Relaxed structures: amorphous Si55H45 at 1.691 g/cm³

A learned potential made each cell by melting and quenching, and DFT then relaxed it at 0 K.

A cell of the glass, at a fixed density (H66Si81), relaxed in r2SCAN+rVV10:
147
Lattice="13.1986 0 0 0 13.1986 0 0 0 13.1986" pbc="T T T"
Si 6.203 12.923 0.114
Si 12.024 5.619 0.367
H 7.605 7.259 0.507
Si 0.128 3.659 0.572
Si 10.952 8.8 0.583
H 6.991 0.855 0.685
Si 7.805 5.843 0.931
H 3.848 6.347 0.891
H 8.688 11.773 0.859
Si 11.665 10.972 0.964
H 3.468 12.089 0.983
H 2.719 7.977 1.07
H 4.145 9.791 1.108
Si 3.292 1.646 1.22
H 5.979 11.909 1.178
Si 10.119 1.248 1.32
H 1.801 10.413 1.259
H 2.102 0.796 1.544
Si 1.346 7.828 1.592
Si 3.191 10.799 1.644
Si 10.049 5.651 1.653
H 7.444 9.788 1.667
Si 9.848 12.177 1.707
Si 2.393 3.767 1.766
Si 0.493 5.686 2.012
H 12.675 10.838 2.057
Si 11.959 2.501 2.162
Si 3.911 5.566 2.151
Si 6.224 5.216 2.569
Si 10.534 7.663 2.62
H 6.139 8.115 2.806
Si 8.817 2.322 2.909
H 7.43 0.063 2.964
H 12.888 1.713 3.024
Si 7.029 9.303 3.01
Si 4.741 1.611 3.08
Si 6.63 2.995 3.126
H 1.932 3.317 3.115
H 9.531 11.806 3.114
Si 10.392 4.004 3.219
H 0.293 5.121 3.38
Si 6.234 13.141 3.84
Si 1.225 8.116 3.926
Si 3.495 11.098 3.945
Si 8.946 8.476 4.12
Si 2.98 6.524 4.175
Si 5.808 10.886 4.216
H 3.241 12.557 4.187
Si 12.158 7.648 4.388
H 11.234 10.634 4.434
H 11.044 0.863 4.485
Si 9.619 1.196 4.793
H 12.869 3.349 4.768
Si 6.382 5.759 4.842
H 0.65 10.978 4.881
Si 4.025 2.777 5.048
Si 1.796 10.046 5.13
H 6.589 0.519 5.175
Si 10.81 9.431 5.218
H 8.914 13.139 5.152
Si 6.216 3.521 5.403
Si 2.529 4.568 5.442
Si 10.088 4.853 5.428
H 0.638 0.345 5.537
Si 8.45 6.604 5.472
Si 4.621 6.932 5.838
Si 0.287 4.152 5.87
H 10.714 12.273 6.02
Si 12.009 5.992 6.083
Si 6.381 10.549 6.422
Si 9.597 2.776 6.513
H 4.282 0.065 6.634
Si 3.448 1.3 6.717
Si 1.208 0.717 6.863
H 12.81 11.699 6.9
H 5.527 11.541 7.148
Si 5.697 8.464 7.186
Si 7.429 3.081 7.336
Si 11.37 11.824 7.268
Si 3.557 5.465 7.356
H 8.643 12.316 7.439
Si 1.985 9.921 7.493
Si 7.685 7.107 7.646
Si 10.484 9.653 7.638
Si 8.369 10.841 7.564
Si 0.118 2.68 7.665
H 3.756 1.974 8.003
H 4.472 4.494 8.032
Si 11.724 7.384 7.981
H 6.945 1.9 8.114
Si 11.051 2.491 8.332
Si 1.542 12.126 8.37
Si 0.684 8.176 8.5
H 8.554 7.926 8.56
Si 4.07 9.469 8.568
Si 7.801 4.98 8.699
H 0.973 3.159 8.799
Si 11.185 0.19 9.014
H 2.853 12.484 9.013
Si 2.259 6.473 9.053
H 4.643 10.741 9.097
Si 10.002 4.363 9.518
H 5.14 0.495 9.613
H 9.993 12.975 9.799
Si 11.726 5.958 9.882
H 0.484 8.793 9.854
Si 7.951 10.704 9.878
H 4.161 2.7 9.962
Si 13.181 12.631 10.05
Si 10.11 9.85 10.124
H 5.113 4.625 10.293
Si 3.577 7.985 10.26
H 7.876 12.117 10.354
Si 5.046 1.66 10.534
Si 6.403 5.311 10.559
H 6.419 2.201 10.717
H 11.022 10.829 10.779
H 0.674 0.455 10.88
H 12.711 2.893 10.862
H 12.931 11.475 10.946
Si 1.919 5.216 11.008
H 10.996 6.98 11.139
Si 5.617 7.424 11.231
H 2.714 8.584 11.329
Si 6.569 9.56 11.388
H 1.738 2.124 11.522
H 3.298 4.825 11.458
Si 0.775 3.259 11.554
Si 9.452 3.498 11.628
H 11.27 0.931 11.73
H 8.724 7.392 11.684
Si 9.998 8.164 11.69
H 5.348 10.385 11.662
H 8.935 0.282 11.778
H 0.078 8.123 11.753
H 1.51 6.22 12.038
H 3.257 12.879 12.015
Si 9.909 1.312 12.212
H 7.001 12.32 12.225
Si 7.401 4.304 12.418
Si 4.246 0.691 12.491
H 10.475 4.124 12.524
H 7.383 9.614 12.641
H 5.288 7.168 12.673
H 6.546 3.231 13.015
H 12.315 11.618 12.992
Si 12.906 7.757 13.15

A cell of the glass, at a fixed density (H66Si80), relaxed in r2SCAN+rVV10:
146
Lattice="13.1456 0 0 0 13.1456 0 0 0 13.1456" pbc="T T T"
Si 8.679 9.696 0.465
Si 4.806 2.606 0.58
Si 0.348 1.89 0.704
Si 5.969 7.069 0.703
Si 11.538 11.855 0.658
H 7.296 0.363 0.988
H 6.081 3.204 1.083
Si 12.648 6.331 1.136
H 6.1 5.663 1.216
Si 2.26 11.382 1.39
Si 8.709 0.253 1.451
H 11.615 7.352 1.493
H 6.099 11.525 1.5
Si 1.669 7.064 1.689
Si 3.974 7.827 1.745
Si 0.327 12.703 1.703
Si 2.856 5.075 1.869
Si 7.649 8.143 1.88
Si 9.62 11.28 1.908
H 11.024 1.826 2.147
Si 1.432 3.266 2.229
H 7.742 3.407 2.242
Si 8.985 4.228 2.167
Si 3.743 12.874 2.411
Si 3.458 1.966 2.473
H 8.83 1.118 2.657
Si 12.619 4.517 2.675
Si 3.045 9.684 2.843
H 11.777 9.066 2.873
Si 10.844 3.057 2.968
Si 5.988 11.545 2.975
Si 8.452 6.312 3.103
Si 4.28 6.142 3.473
H 6.744 12.71 3.523
Si 7.097 9.574 3.611
Si 1.503 8.194 3.771
Si 12.716 9.537 3.934
Si 12.923 11.919 3.878
H 9.531 6.74 4.048
Si 9.128 10.567 4.087
Si 3.957 11.329 4.145
H 11.52 12.382 4.152
H 10.866 2.571 4.377
Si 6.519 5.81 4.404
H 0.833 1.673 4.684
Si 3.976 2.351 4.705
H 6.368 8.901 4.725
H 6.668 4.368 4.761
Si 12.292 5.438 4.775
H 12.3 6.931 4.792
H 10.119 9.69 4.753
H 8.9 11.795 4.892
H 4.605 3.649 5.067
Si 2.563 6.505 5.078
H 12.089 9.262 5.252
H 4.763 1.261 5.355
Si 1.776 2.507 5.486
H 9.473 3.855 5.735
Si 1.116 4.733 5.761
H 2.152 12.938 5.925
Si 0.825 12.268 5.96
Si 10.483 4.863 6.152
H 8.305 7.812 6.159
Si 4.784 10.952 6.283
H 6.272 10.955 6.257
Si 7.076 7.001 6.39
H 9.759 6.116 6.484
H 1.065 10.913 6.547
H 10.524 11.002 6.553
H 12.203 1.621 6.796
H 6.022 7.982 6.777
H 1.692 2.015 6.896
H 9.255 13.054 6.907
H 6.184 2.685 7.123
H 4.33 12.114 7.095
Si 3.259 6.923 7.243
H 11.593 7.343 7.152
Si 12.437 0.244 7.345
H 12.563 9.523 7.41
Si 10.392 12.221 7.391
Si 3.959 9.145 7.57
Si 12.473 8.178 8.015
H 2.637 9.707 7.989
Si 0.685 4.804 8.088
Si 6.009 3.701 8.2
Si 11.541 4.304 8.167
Si 7.335 5.651 8.301
H 6.116 0.47 8.459
H 2.894 0.802 8.477
Si 1.283 7.022 8.514
H 7.15 11.443 8.469
Si 4.107 5.001 8.572
H 11.162 3.033 8.832
H 9.536 8.441 8.815
H 10.773 5.445 9.105
Si 6.238 12.342 9.226
H 0.036 10.441 9.322
H 2.467 11.352 9.277
H 4.898 11.702 9.266
H 11.822 8.261 9.352
Si 2.239 3.739 9.473
Si 5.069 8.636 9.548
Si 13.13 0.374 9.591
Si 10.17 11.484 9.586
Si 2.182 1.325 9.685
Si 9.216 5.402 9.735
Si 5.647 6.398 9.803
Si 9.216 9.379 9.933
H 9.357 1.244 9.997
H 9.228 3.943 10.027
H 12.169 1.313 10.23
H 7.739 2.398 10.328
Si 12.427 11.318 10.262
Si 6.33 2.864 10.389
Si 7.032 9.13 10.644
Si 2.679 11.198 10.746
Si 1.75 7.241 10.808
Si 9.247 0.059 10.901
Si 3.384 8.962 11.134
H 6.395 4.106 11.22
H 1.308 11.3 11.335
Si 3.348 0.221 11.409
H 11.891 2.888 11.368
H 0.451 7.65 11.423
Si 7.008 12.729 11.391
Si 1.999 4.934 11.464
Si 6.947 6.992 11.71
Si 5.397 1.238 11.852
Si 9.316 6.379 11.888
Si 10.14 8.701 12.001
H 0.701 4.555 12.095
Si 12.092 10.133 12.295
H 8.598 3.503 12.364
H 4.772 5.499 12.372
Si 6.875 10.612 12.391
H 3.902 8.859 12.527
H 1.108 1.646 12.586
H 2.665 0.37 12.721
Si 11.466 2.629 12.777
H 0.169 9.454 12.822
Si 10.324 0.563 12.903
Si 3.755 4.567 12.941
H 12.399 5.941 12.87
H 5.53 10.391 12.993
Si 9.683 4.26 13.075
H 2.567 11.012 13.127

A cell of the glass, at a fixed density (H66Si81), relaxed in r2SCAN+rVV10:
147
Lattice="13.1986 0 0 0 13.1986 0 0 0 13.1986" pbc="T T T"
H 5.411 10.147 0.021
H 9.551 12.163 0.03
Si 0.052 3.172 0.189
Si 7.878 5.411 0.228
Si 4.518 6.883 0.334
Si 8.85 0.221 0.42
Si 5.239 1.805 0.457
H 3.198 12.673 0.542
Si 3.051 0.957 0.588
Si 2.27 6.52 0.646
H 3.026 10.547 0.662
Si 6.568 13.072 0.691
H 4.768 8.287 0.783
H 10.987 6.395 0.998
H 3.046 3.552 1.075
H 9.101 5.406 1.074
Si 1.784 4.314 1.285
H 11.889 0.611 1.394
H 9.017 2.947 1.547
Si 5.996 5.562 1.578
H 6.852 9.536 1.583
H 9.377 0.561 1.763
H 11.952 8.814 1.758
Si 12.089 2.002 1.888
H 2.538 1.284 1.951
H 6.525 12.467 2.049
H 0.53 12.612 1.97
Si 2.696 10.244 2.084
Si 5.544 3.342 2.246
H 12.185 4.851 2.19
Si 1.874 8.087 2.268
Si 9.996 2.759 2.648
H 4.896 0.524 2.705
H 1.534 4.129 2.741
H 8.34 7.171 2.71
Si 12.829 8.057 2.698
H 8.764 11.502 2.796
H 6.783 2.917 2.965
Si 6.526 9.368 3.029
Si 1.305 11.898 3.023
H 12.988 1.925 3.081
H 4.41 3.209 3.202
H 4.033 5.988 3.188
Si 6.935 7.037 3.207
H 10.126 4.07 3.319
Si 12.355 5.871 3.259
Si 4.547 10.494 3.464
H 9.443 1.813 3.653
Si 2.91 6.719 3.865
Si 4.794 12.801 3.867
H 9.303 5.941 3.972
Si 8.036 10.928 3.97
H 10.887 13.012 4.303
Si 1.034 5.557 4.579
Si 2.624 13.15 4.566
H 2.122 1.338 4.714
Si 10.56 6.096 4.731
H 7.601 4.442 4.838
Si 12.792 8.868 4.842
Si 0.156 11.076 4.885
H 7.562 0.714 5.066
Si 6.787 12.633 5.066
H 3.195 3.32 5.154
Si 6.984 5.751 5.184
H 11.92 3.349 5.431
Si 11.285 12.075 5.396
Si 9.648 10.335 5.516
H 5.567 5.476 5.57
Si 10.757 8.278 5.66
Si 3.865 10.009 5.668
Si 1.965 3.835 5.81
Si 3.143 7.84 5.88
Si 0.869 7.399 6.032
Si 10.906 4.22 6.093
Si 2.092 11.508 6.131
H 1.065 2.706 6.175
H 8.45 8.189 6.247
H 9.669 3.419 6.285
H 11.363 12.867 6.653
H 8.929 10.372 6.819
H 4.544 1.435 6.937
Si 7.988 6.954 6.941
H 10.921 8.139 7.144
H 9.091 0.587 7.232
H 8.019 2.855 7.349
Si 6.439 12.081 7.334
H 12.429 10.252 7.363
H 5.923 4.001 7.516
Si 5.334 9.983 7.56
H 12.634 1.55 7.764
Si 2.364 5.024 7.764
Si 3.941 6.808 7.795
Si 0.395 6.313 7.994
Si 4.856 0.524 8.09
Si 11.566 5.156 8.104
Si 6.136 7.746 8.117
Si 8.566 12.777 8.196
Si 7.037 3.411 8.317
H 9.568 11.696 8.349
Si 1.921 11.354 8.426
H 4.1 2.886 8.614
Si 9.6 6.342 8.636
Si 12.892 10.749 8.694
H 9.544 9.506 9.127
H 12.006 11.881 9.06
Si 12.719 1.705 9.245
Si 3.684 10.031 9.283
Si 2.993 3.536 9.373
Si 2.987 13.149 9.423
Si 6.176 1.675 9.666
H 10.106 3.148 9.688
Si 10.279 8.352 9.722
Si 11.523 3.62 9.833
Si 7.981 4.996 9.77
Si 3.131 7.823 9.785
H 7.332 10.456 9.818
H 5.592 12.13 9.815
H 12.008 0.567 9.886
Si 0.848 7.344 9.987
Si 1.689 1.759 10.069
Si 12.491 9.035 10.171
Si 7.995 0.334 10.289
Si 6.643 6.883 10.273
Si 4.415 11.771 10.684
H 0.604 6.246 10.969
Si 7.625 11.294 11.02
Si 3.978 4.401 11.247
Si 4.559 6.634 11.23
H 12.472 9.621 11.547
H 10.614 1.759 11.576
Si 5.714 2.877 11.628
H 8.912 10.786 11.565
Si 9.149 1.682 11.835
Si 7.917 3.743 11.786
Si 9.918 8.145 11.985
Si 11.691 4.381 12.078
H 0.43 0.213 12.334
Si 1.266 1.46 12.338
H 2.917 4.205 12.276
Si 7.753 7.453 12.258
H 1.62 6.802 12.544
Si 5.82 11.37 12.485
H 10.418 3.879 12.682
Si 11.471 6.604 12.808
H 10.253 9.379 12.757
H 12.781 7.29 12.93
H 6.968 8.446 13.042

A cell of the glass, at a fixed density (H66Si81), relaxed in r2SCAN+rVV10:
147
Lattice="13.1986 0 0 0 13.1986 0 0 0 13.1986" pbc="T T T"
Si 10.882 11.117 0.01
Si 2.919 3.972 0.202
H 12.927 0.012 0.333
H 12.978 2.984 0.325
H 8.321 4.828 0.345
H 3.731 2.751 0.433
H 8.881 8.841 0.364
H 5.392 1.204 0.616
Si 11.267 6.97 0.556
H 4.961 6.438 0.7
Si 1.951 7.299 0.662
H 13.022 9.397 0.663
H 10.257 12.28 0.682
H 6.074 4.093 0.796
Si 4.413 0.165 1.063
Si 0.752 3.822 1.078
H 9.902 2.922 1.174
H 10.092 6.366 1.246
Si 3.697 5.904 1.285
Si 5.518 11.313 1.28
H 11.344 1.043 1.396
Si 0.08 6.062 1.393
Si 2.212 9.562 1.353
H 11.005 10.238 1.404
Si 11.947 8.946 1.576
H 8.531 10.377 1.808
Si 8.253 0.571 2.102
Si 10.267 1.8 2.102
Si 7.637 11.483 2.235
H 5.002 8.544 2.376
H 1.209 9.853 2.422
H 0.9 3.282 2.454
Si 4.236 9.823 2.519
H 10.307 11.839 2.453
H 0.465 1.062 2.551
H 1.373 12.054 2.659
H 3.411 2.484 2.867
Si 3.572 1.016 3.108
H 8.655 8.403 3.073
Si 1.383 0.188 3.33
H 11.901 3.948 3.288
Si 3.909 5.757 3.618
H 12.353 11.472 3.554
Si 13.185 6.484 3.673
Si 10.941 11.88 3.773
H 4.598 4.471 3.922
Si 12.371 8.671 3.887
Si 11.207 2.856 4.022
H 4.81 6.867 4.015
H 9.198 6.313 4.141
H 10.956 0.116 4.165
Si 7.361 0.744 4.317
H 12.012 5.798 4.286
Si 8.453 7.59 4.307
H 10.96 8.335 4.267
H 6.995 7.288 4.408
Si 7.423 11.595 4.514
H 12.178 1.887 4.594
H 1.61 4.185 4.592
H 8.413 4.034 4.737
Si 1.86 5.652 4.794
Si 5.14 1.13 4.919
Si 3.908 9.968 4.858
H 3.733 8.539 5.264
Si 9.499 10.947 5.343
H 4.991 2.54 5.396
Si 9.568 3.55 5.562
Si 1.014 13.088 5.597
H 5.51 5.38 5.725
Si 13.145 9.858 5.764
Si 2.01 10.958 5.811
Si 5.789 10.82 5.977
Si 8.696 1.421 6.19
Si 9.181 8.786 6.206
H 2.754 2.499 6.251
H 7.822 5.454 6.426
Si 12.638 4.341 6.478
Si 12.314 12.03 6.624
Si 9.985 12.632 6.842
Si 6.412 5.483 6.888
Si 5.274 12.97 6.864
Si 1.955 1.52 7.045
Si 1.069 5.935 7.016
Si 10.545 4.962 7.262
H 3.112 7.649 7.342
Si 13.056 8.024 7.298
Si 7.151 9.399 7.289
H 12.187 1.457 7.426
Si 10.737 7.379 7.452
H 3.754 4.5 7.643
Si 13.171 2.522 7.794
H 6.173 4.332 7.792
Si 7.133 0.82 7.974
Si 6.157 7.455 8.073
Si 2.265 11.324 8.106
Si 3.408 0.113 8.277
H 8.209 3.384 8.45
Si 2.594 4.893 8.5
Si 3.964 7.873 8.547
H 10.719 1.252 8.602
Si 13.191 11.557 8.729
Si 8.733 12.509 8.852
H 2.019 3.626 9.038
Si 9.252 4.235 9.104
H 13.081 2.692 9.272
Si 12.93 9.323 9.34
Si 7.486 10.561 9.297
H 0.029 5.536 9.417
H 6.768 7.147 9.394
H 5.155 2.949 9.468
Si 3.464 9.905 9.467
H 8.472 5.371 9.689
Si 10.836 8.228 9.701
Si 10.332 0.689 9.936
Si 6.042 1.819 9.888
Si 3.47 6.268 10.145
Si 4.492 0.046 10.399
Si 8.792 9.024 10.448
Si 5.367 11.024 10.371
H 0.184 0.997 10.487
Si 12.488 13.003 10.454
H 8.077 7.749 10.747
H 4.712 5.759 10.791
Si 1.611 9.346 10.83
Si 9.688 2.75 10.862
Si 0.024 5.725 10.902
H 10.062 5.635 11.374
Si 11.161 6.64 11.418
H 0.243 4.382 11.512
Si 1.801 7.132 11.533
Si 7.486 2.544 11.621
H 2.891 4.198 11.926
H 10.586 3.194 11.967
H 6.524 5.583 12.119
H 1.998 0.862 12.259
Si 3.057 13.002 12.339
H 9.053 0.15 12.526
Si 9.024 9.902 12.529
Si 5.405 10.022 12.508
H 6.442 8.946 12.552
H 4.121 9.242 12.594
Si 1.754 10.936 12.606
Si 12.901 12.066 12.57
H 6.764 12.856 12.598
H 7.977 10.945 12.704
Si 7.033 4.432 12.909
Si 7.742 0.712 13.013

A cell of the glass, at a fixed density (H66Si80), relaxed in r2SCAN+rVV10:
146
Lattice="13.1456 0 0 0 13.1456 0 0 0 13.1456" pbc="T T T"
Si 11.053 3.949 0.013
H 11.748 10.866 0.037
H 4.267 1.921 0.143
Si 3.248 12.623 0.076
Si 7.352 5.49 0.175
H 8.814 5.775 0.235
Si 0.204 6.761 0.379
H 2.402 9.4 0.372
H 1.516 7.453 0.483
H 3.462 5.625 0.739
H 1.305 0.304 1.133
H 7.784 9.358 1.091
Si 2.912 10.565 1.129
H 12.072 12.324 1.132
Si 1.669 3.298 1.229
Si 7.318 10.775 1.313
Si 11.642 0.562 1.451
Si 8.097 1.72 1.599
H 8.499 3.16 1.741
Si 0.633 1.324 1.999
Si 3.255 4.84 1.994
Si 9.952 7.813 2.035
Si 5.091 10.236 1.998
Si 3.939 0.571 2.153
H 5.252 8.758 2.175
H 3.136 1.829 2.301
Si 10.775 4.691 2.253
Si 12.04 6.721 2.309
Si 6.736 5.561 2.438
Si 6.007 1.631 2.748
H 6.053 6.87 2.679
H 0.318 11.564 2.675
Si 9.692 0.455 2.786
Si 5.199 3.846 2.899
H 11.253 3.502 3.028
H 2.789 5.846 2.993
Si 8.967 5.919 3.105
Si 1.642 10.981 3.054
Si 8.64 11.496 3.132
H 1.043 0.932 3.364
Si 10.015 9.657 3.505
H 11.43 10.031 3.798
Si 3.114 12.519 4.027
H 10.062 1.002 4.122
Si 5.027 11.155 4.145
H 13.018 2.741 4.229
Si 0.037 7.29 4.279
H 1.1 6.252 4.482
Si 1.057 9.39 4.675
Si 7.168 1.344 4.812
H 2.779 4.371 4.846
Si 7.09 12.151 4.793
H 7.439 8.99 4.87
Si 4.226 4.006 5.032
H 10.351 3.567 5.175
H 6.482 6.197 5.29
Si 9.422 6.528 5.339
Si 8.84 8.811 5.345
H 4.229 7.018 5.412
H 13.117 10.146 5.391
Si 0.216 1.987 5.471
Si 2.253 0.807 5.742
Si 5.145 5.946 5.902
Si 11.638 6.915 6.025
Si 4.866 9.8 6.015
H 5.824 8.67 6.12
H 10.966 12.687 6.139
H 8.704 5.675 6.324
Si 3.98 2.195 6.442
Si 2.644 9.179 6.412
Si 11.52 0.894 6.466
Si 10.51 2.97 6.532
Si 5.826 0.855 6.679
Si 6.041 11.646 6.895
H 7.415 3.618 6.99
Si 12.764 3.316 7.332
Si 13.132 5.649 7.275
Si 9.373 9.636 7.489
Si 1.676 7.356 7.689
Si 11.421 8.572 7.684
Si 8.622 3.397 7.831
H 6.545 1.269 7.926
Si 1.657 13.092 7.863
Si 1.882 10.754 8.006
H 1.688 3.27 8.063
Si 5.404 6.084 8.214
H 6.73 11.388 8.197
H 8.79 12.788 8.342
Si 3.105 2.959 8.438
Si 12.794 1.152 8.469
H 8.825 6.678 8.48
Si 0.345 9.123 8.51
H 8.847 4.63 8.63
H 6.799 5.754 8.588
H 5.08 7.489 8.59
H 6.941 8.235 8.598
H 12.024 12.457 8.7
H 8.386 2.278 8.779
H 12.223 5.905 8.773
H 11.109 7.692 8.872
Si 8.391 8.039 8.879
Si 9.113 11.46 8.942
H 2.859 10.58 9.131
Si 3.044 0.86 9.511
Si 3.901 4.876 9.488
H 4.428 0.302 9.594
Si 2.492 6.699 9.75
Si 11.292 11.678 9.779
H 12.182 10.506 9.907
H 0.292 8.912 9.971
H 1.626 4.011 10.183
Si 11.933 5.545 10.315
H 9.724 3.191 10.467
H 1.226 6.383 10.497
H 6.285 10.979 10.499
H 4.493 9.151 10.591
Si 7.741 10.779 10.754
Si 12.845 1.59 10.909
Si 0.315 3.861 10.856
H 8.804 5.378 11.026
H 5.523 6.802 11.002
H 11.405 12.536 10.989
Si 10.016 4.52 11.061
Si 3.276 8.448 11.072
H 5.678 3.018 11.193
Si 8.232 8.483 11.177
H 12.405 8.636 11.157
H 2.164 9.424 11.203
H 10.58 10.369 11.176
H 7.958 1.512 11.441
Si 4.547 3.95 11.487
Si 1.962 0.788 11.593
Si 11.91 7.414 11.829
Si 6.467 7.256 12.058
H 3.525 7.845 12.403
H 4.513 12.467 12.423
H 5 4.927 12.505
Si 8.763 0.994 12.587
Si 11.064 1.635 12.611
Si 3.072 2.568 12.634
H 7.258 4.138 12.709
Si 10.419 10.454 12.668
Si 8.475 11.802 12.697
Si 9.927 8.205 12.828
H 5.728 8.122 13.015
Si 0.209 4.502 13.06

A cell of the glass, at a fixed density (H66Si81), relaxed in r2SCAN+rVV10:
147
Lattice="13.1986 0 0 0 13.1986 0 0 0 13.1986" pbc="T T T"
H 12.64 8.36 0.162
Si 1.578 10.852 0.208
H 10.217 12.095 0.208
Si 3.361 2.395 0.338
Si 4.137 0.208 0.37
H 4.376 3.472 0.409
H 5.301 5.552 0.438
H 7.266 12.73 0.603
Si 11.866 3.312 0.683
H 8.618 6.9 0.706
Si 5.545 10.071 0.685
H 7.568 4.472 0.833
Si 12.508 5.566 0.796
H 8.934 9.27 0.9
Si 2.862 7.403 1.06
H 12.86 2.347 1.226
Si 0.001 9.497 1.313
Si 5.996 12.327 1.271
H 10.572 3.132 1.398
H 2.432 2.53 1.491
Si 4.932 6.446 1.567
Si 8.365 8.076 1.581
Si 2.382 12.503 1.608
H 10.935 7.905 1.671
H 1.34 0.299 2.001
Si 6.136 8.32 2.106
H 10.05 5.759 2.339
H 8.723 11.034 2.414
H 11.982 12.103 2.406
H 6.384 2.356 2.459
Si 11.205 6.686 2.493
H 3.46 4.292 2.595
Si 1.394 8.229 2.644
H 6.121 12.508 2.743
H 5.064 5.673 2.826
H 9.022 7.922 2.912
H 4.135 10.319 2.945
Si 12.253 10.765 2.994
H 8.537 4.57 3.242
H 0.565 7.216 3.349
H 11.733 4.046 3.454
Si 3.231 11.392 3.453
Si 6.065 2.76 3.868
Si 3.892 3.702 3.88
Si 1.249 10.231 3.897
Si 8.596 10.942 3.903
H 12.114 0.069 4.118
H 0.302 2.534 4.095
H 2.822 2.731 4.212
H 1.763 5.53 4.24
H 2.884 7.338 4.401
Si 5.977 8.267 4.446
Si 7.713 4.354 4.475
Si 12.593 3.608 4.594
Si 10.682 10.015 4.614
Si 10.995 7.662 4.728
H 3.134 0.763 4.775
H 3.933 4.78 4.909
Si 6.511 10.469 4.863
Si 4.108 12.846 5.049
Si 8.398 13.021 4.953
Si 6.238 0.805 5.158
Si 0.794 5.319 5.349
Si 7.151 6.452 5.375
Si 3.834 7.895 5.42
H 3.38 9.304 5.625
Si 12.115 13.059 5.591
Si 12.969 7.38 5.956
H 0.088 0.65 6.077
H 3.643 2.387 6.072
Si 0.746 9.531 6.061
Si 10.104 0.896 6.217
Si 9.32 4.416 6.224
Si 9.339 6.774 6.228
Si 11.159 3.005 6.303
H 8.309 12.227 6.266
Si 12.045 10.89 6.409
Si 7.253 10.414 7.075
Si 3.526 12.155 7.237
Si 1.975 4.725 7.274
H 12.464 7.225 7.345
Si 3.208 2.741 7.448
Si 5.923 6.251 7.375
Si 3.622 6.412 7.354
Si 6.556 0.979 7.487
Si 2.324 10.181 7.672
Si 2.161 0.729 8.041
Si 6.076 8.603 7.994
Si 5.77 12.005 8.011
Si 8.86 0.972 8.237
Si 12.089 2.868 8.533
Si 8.755 4.514 8.498
H 12.445 5.747 8.471
Si 5.263 2.583 8.565
Si 13.098 0.731 8.72
Si 9.151 6.841 8.672
Si 12.238 11.689 8.679
Si 6.501 4.522 8.884
Si 3.972 9.109 8.891
Si 0.319 4.844 8.98
H 12.216 8.093 9.243
H 10.446 7.151 9.347
Si 9.907 2.746 9.433
Si 0.913 10.492 9.503
H 5.721 11.912 9.484
H 2.67 0.748 9.618
Si 3.505 7.012 9.685
H 7.709 11.444 9.734
Si 7.356 7.983 9.805
H 4.985 2.1 9.95
H 4.199 10.157 9.928
Si 8.64 12.571 9.925
Si 0.061 8.41 10.259
H 4.428 0.171 10.444
Si 10.664 11.586 10.378
Si 1.299 0.687 10.575
H 2.626 3.469 10.589
Si 1.351 6.414 10.631
H 10.414 10.116 10.608
H 7.908 9.065 10.683
H 9.825 2.575 10.906
Si 5.573 6.888 10.953
H 8.199 0.144 11.134
Si 6.144 4.7 11.202
Si 1.854 11.714 11.254
H 4.967 3.851 11.525
H 5.139 11.32 11.493
Si 4.094 12.373 11.484
Si 1.97 2.654 11.656
H 3.413 9.099 11.694
H 0.684 3.312 11.999
Si 11.853 8.903 12.081
H 10.757 0.916 12.191
H 9.162 4.785 12.239
H 5.286 7.68 12.192
H 10.547 8.218 12.231
H 11.643 3.012 12.443
Si 11.128 12.69 12.389
H 11.771 10.301 12.548
H 8.11 2.623 12.588
Si 7.902 4.096 12.631
H 6.432 9.822 12.703
H 11.587 6.09 12.922
H 12.522 12.645 12.92
Si 1.448 5.984 13.001
H 2.229 4.715 13.128
Si 3.397 9.396 13.157
